Relaxed surfaces of Y3Sr4Ba2W6N18 (I4/mmm)

Miller indices refer to the conventional cell with roughly a = 4.0 Å, c = 61.1 Å. A slab's termination, or an adsorbate's site, needn't be the most stable one. Unless it was free, the lattice is the bulk crystal's, which may come from another functional.

A (001) slab (2 Ba, 18 N, 4 Sr, 6 W and 3 Y atoms), relaxed in r2SCAN:
33
Lattice="3.951 0 0 0 3.951 0 0 0 43.4319" pbc="T T F"
Ba 0 0 7.838
N 1.975 1.975 7.965
W 1.975 1.975 9.778
N 1.975 0 10.171
N 0 1.975 10.171
Y 0 0 11.685
N 1.975 0 13.245
N 0 1.975 13.245
W 1.975 1.975 13.631
Sr 0 0 15.325
N 1.975 1.975 15.461
N 0 0 17.957
Sr 1.975 1.975 18.083
W 0 0 19.786
N 1.975 0 20.176
N 0 1.975 20.176
Y 1.975 1.975 21.716
N 1.975 0 23.256
N 0 1.975 23.256
W 0 0 23.646
Sr 1.975 1.975 25.349
N 0 0 25.475
N 1.975 1.975 27.971
Sr 0 0 28.107
W 1.975 1.975 29.801
N 1.975 0 30.187
N 0 1.975 30.187
Y 0 0 31.747
N 1.975 0 33.261
N 0 1.975 33.261
W 1.975 1.975 33.654
N 1.975 1.975 35.467
Ba 0 0 35.594

A (001) slab with N18Sr4W6Y3 beyond the crystal's formula (6 Ba, 72 N, 16 Sr, 24 W and 12 Y atoms), relaxed in r2SCAN:
130
Lattice="5.5875 0 0 0 5.5875 0 0 0 74.0155" pbc="T T F"
Ba 0 0 7.562
N 2.794 0 7.922
N 0 2.794 7.922
W 2.794 0 9.654
W 0 2.794 9.654
N 1.381 1.381 10.209
N 4.207 1.381 10.209
N 1.381 4.207 10.209
N 4.207 4.207 10.209
Y 2.794 2.794 11.422
Y 0 0 11.515
N 1.397 1.397 13.284
N 4.191 1.397 13.284
N 1.397 4.191 13.284
N 4.191 4.191 13.284
W 2.794 0 13.648
W 0 2.794 13.648
Sr 0 0 15.271
Sr 2.794 2.794 15.259
N 2.794 0 15.471
N 0 2.794 15.471
N 0 0 17.966
Sr 2.794 0 18.046
Sr 0 2.794 18.046
N 2.794 2.794 17.965
W 0 0 19.782
W 2.794 2.794 19.782
N 1.397 1.397 20.186
N 4.191 1.397 20.186
N 1.397 4.191 20.186
N 4.191 4.191 20.186
Y 2.794 0 21.704
Y 0 2.794 21.704
N 1.397 1.397 23.262
N 4.191 1.397 23.262
N 1.397 4.191 23.262
N 4.191 4.191 23.262
W 0 0 23.653
W 2.794 2.794 23.653
Sr 2.794 0 25.344
Sr 0 2.794 25.344
N 0 0 25.481
N 2.794 2.794 25.481
N 2.794 0 27.975
N 0 2.794 27.975
Sr 0 0 28.106
Sr 2.794 2.794 28.106
W 2.794 0 29.804
W 0 2.794 29.804
N 1.397 1.397 30.193
N 4.191 1.397 30.193
N 1.397 4.191 30.193
N 4.191 4.191 30.193
Y 0 0 31.737
Y 2.794 2.794 31.737
N 1.397 1.397 33.266
N 4.191 1.397 33.266
N 1.397 4.191 33.266
N 4.191 4.191 33.266
W 2.794 0 33.654
W 0 2.794 33.654
Ba 0 0 35.531
N 2.794 0 35.485
N 0 2.794 35.485
Ba 2.794 2.794 35.531
N 0 0 38.531
Ba 2.794 0 38.484
Ba 0 2.794 38.484
N 2.794 2.794 38.531
W 0 0 40.362
W 2.794 2.794 40.362
N 1.397 1.397 40.75
N 4.191 1.397 40.75
N 1.397 4.191 40.75
N 4.191 4.191 40.75
Y 2.794 0 42.278
Y 0 2.794 42.278
N 1.397 1.397 43.823
N 4.191 1.397 43.823
N 1.397 4.191 43.823
N 4.191 4.191 43.823
W 0 0 44.212
W 2.794 2.794 44.212
Sr 2.794 0 45.909
Sr 0 2.794 45.909
N 0 0 46.04
N 2.794 2.794 46.04
N 2.794 0 48.535
N 0 2.794 48.535
Sr 0 0 48.671
Sr 2.794 2.794 48.671
W 2.794 0 50.363
W 0 2.794 50.363
N 1.397 1.397 50.753
N 4.191 1.397 50.753
N 1.397 4.191 50.753
N 4.191 4.191 50.753
Y 0 0 52.311
Y 2.794 2.794 52.311
N 1.397 1.397 53.829
N 4.191 1.397 53.829
N 1.397 4.191 53.829
N 4.191 4.191 53.829
W 2.794 0 54.233
W 0 2.794 54.234
Sr 0 0 55.97
N 2.794 0 56.05
Sr 2.794 2.794 55.97
N 0 2.794 56.05
N 0 0 58.545
N 2.794 2.794 58.545
Sr 2.794 0 58.744
Sr 0 2.794 58.757
W 0 0 60.367
W 2.794 2.794 60.367
N 1.397 1.397 60.731
N 4.191 1.397 60.731
N 1.397 4.191 60.731
N 4.191 4.191 60.731
Y 2.794 0 62.5
Y 0 2.794 62.593
N 1.413 1.381 63.807
N 4.174 1.381 63.807
N 1.413 4.207 63.807
N 4.174 4.207 63.807
W 0 0 64.361
W 2.794 2.794 64.361
N 0 0 66.094
N 2.794 2.794 66.094
Ba 2.794 0 66.453
